Relaxed crystal structures

Cs2LiMnO4 (Cmc21), relaxed in r2SCAN+U:
{"group": "Cmc2_1", "cell": {"a": 5.984, "b": 12.118, "c": 8.178}, "sites": [["Cs", "4a", 0, 0.3934, 0.561], ["Cs", "4a", 0, 0.9294, 0.2018], ["Li", "4a", 0, 0.2079, 0.2826], ["Mn", "4a", 0, 0.3018, 0.0012], ["O", "4a", 0, 0.3613, 0.1895], ["O", "4a", 0, 0.1648, 0.0492], ["O", "8b", 0.2339, 0.3367, 0.8981]]}

Cs2NaMnO4 (P21/m), relaxed in r2SCAN+U:
{"group": "P2_1/m", "cell": {"a": 8.253, "b": 6.133, "c": 6.036, "beta": 87.21}, "sites": [["Cs", "2e", 0.8181, 0.25, 0.1503], ["Cs", "2e", 0.5097, 0.25, 0.6992], ["Na", "2e", 0.0271, 0.25, 0.6285], ["Mn", "2e", 0.2411, 0.25, 0.2069], ["O", "2e", 0.1749, 0.25, 0.9448], ["O", "2e", 0.4455, 0.25, 0.1989], ["O", "4f", 0.1668, 0.0276, 0.3465]]}

Cs2KMnO4 (P21/m), relaxed in r2SCAN+U:
{"group": "P2_1/m", "cell": {"a": 8.215, "b": 6.347, "c": 6.552, "beta": 88.38}, "sites": [["Cs", "2e", 0.8265, 0.25, 0.1004], ["Cs", "2e", 0.5072, 0.25, 0.6876], ["K", "2e", 0.036, 0.25, 0.6139], ["Mn", "2e", 0.2647, 0.25, 0.1876], ["O", "2e", 0.1995, 0.25, 0.9439], ["O", "2e", 0.4692, 0.25, 0.1941], ["O", "4f", 0.1867, 0.0338, 0.3095]]}

Rb3MnO4 (P21/m), relaxed in r2SCAN+U:
{"group": "P2_1/m", "cell": {"a": 7.659, "b": 6.244, "c": 6.886, "beta": 91.49}, "sites": [["Rb", "2e", 0.8354, 0.25, 0.0654], ["Rb", "2e", 0.5138, 0.25, 0.6714], ["Rb", "2e", 0.0507, 0.25, 0.6034], ["Mn", "2e", 0.2878, 0.25, 0.1795], ["O", "2e", 0.2366, 0.25, 0.9388], ["O", "2e", 0.5032, 0.25, 0.2333], ["O", "4f", 0.1926, 0.0315, 0.2814]]}

Cs2RbMnO4 (P21/m), relaxed in r2SCAN+U:
{"group": "P2_1/m", "cell": {"a": 8.198, "b": 6.404, "c": 6.826, "beta": 89.53}, "sites": [["Cs", "2e", 0.8297, 0.25, 0.0846], ["Cs", "2e", 0.5063, 0.25, 0.6845], ["Rb", "2e", 0.0408, 0.25, 0.6088], ["Mn", "2e", 0.2743, 0.25, 0.1811], ["O", "2e", 0.2111, 0.25, 0.9447], ["O", "2e", 0.4787, 0.25, 0.1985], ["O", "4f", 0.1943, 0.0355, 0.2945]]}

Fr2KMnO4 (P21/m), relaxed in r2SCAN+U:
{"group": "P2_1/m", "cell": {"a": 8.389, "b": 6.42, "c": 6.596, "beta": 87.61}, "sites": [["Fr", "2e", 0.8233, 0.25, 0.1123], ["Fr", "2e", 0.508, 0.25, 0.6897], ["K", "2e", 0.0355, 0.25, 0.6181], ["Mn", "2e", 0.2588, 0.25, 0.1894], ["O", "2e", 0.1951, 0.25, 0.948], ["O", "2e", 0.4594, 0.25, 0.1903], ["O", "4f", 0.183, 0.0358, 0.3117]]}

Cs2KMnO4 (P21/m), relaxed in r2SCAN:
{"group": "P2_1/m", "cell": {"a": 8.215, "b": 6.344, "c": 6.548, "beta": 88.39}, "sites": [["Cs", "2e", 0.8263, 0.25, 0.1005], ["Cs", "2e", 0.507, 0.25, 0.688], ["K", "2e", 0.036, 0.25, 0.6139], ["Mn", "2e", 0.2646, 0.25, 0.1878], ["O", "2e", 0.1994, 0.25, 0.9444], ["O", "2e", 0.4688, 0.25, 0.1938], ["O", "4f", 0.187, 0.0339, 0.3097]]}

Cs2KMnO4 (Pmn21), relaxed in r2SCAN+U:
{"group": "Pmn2_1", "cell": {"a": 6.377, "b": 8.277, "c": 6.41}, "sites": [["Cs", "2a", 0, 0.8101, 0.165], ["Cs", "2a", 0, 0.5033, 0.6973], ["K", "2a", 0, 0.0023, 0.6307], ["Mn", "2a", 0, 0.2559, 0.1911], ["O", "2a", 0, 0.19, 0.9415], ["O", "2a", 0, 0.4603, 0.1945], ["O", "4b", 0.2137, 0.183, 0.3192]]}

Cs2KMnO4 (Cmc21), relaxed in r2SCAN+U:
{"group": "Cmc2_1", "cell": {"a": 6.099, "b": 14.744, "c": 8.001}, "sites": [["Cs", "4a", 0, 0.4175, 0.578], ["Cs", "4a", 0, 0.9254, 0.2499], ["K", "4a", 0, 0.2111, 0.3143], ["Mn", "4a", 0, 0.3571, 0.0061], ["O", "4a", 0, 0.3798, 0.2142], ["O", "4a", 0, 0.2435, 0.9721], ["O", "8b", 0.2239, 0.4087, 0.9232]]}
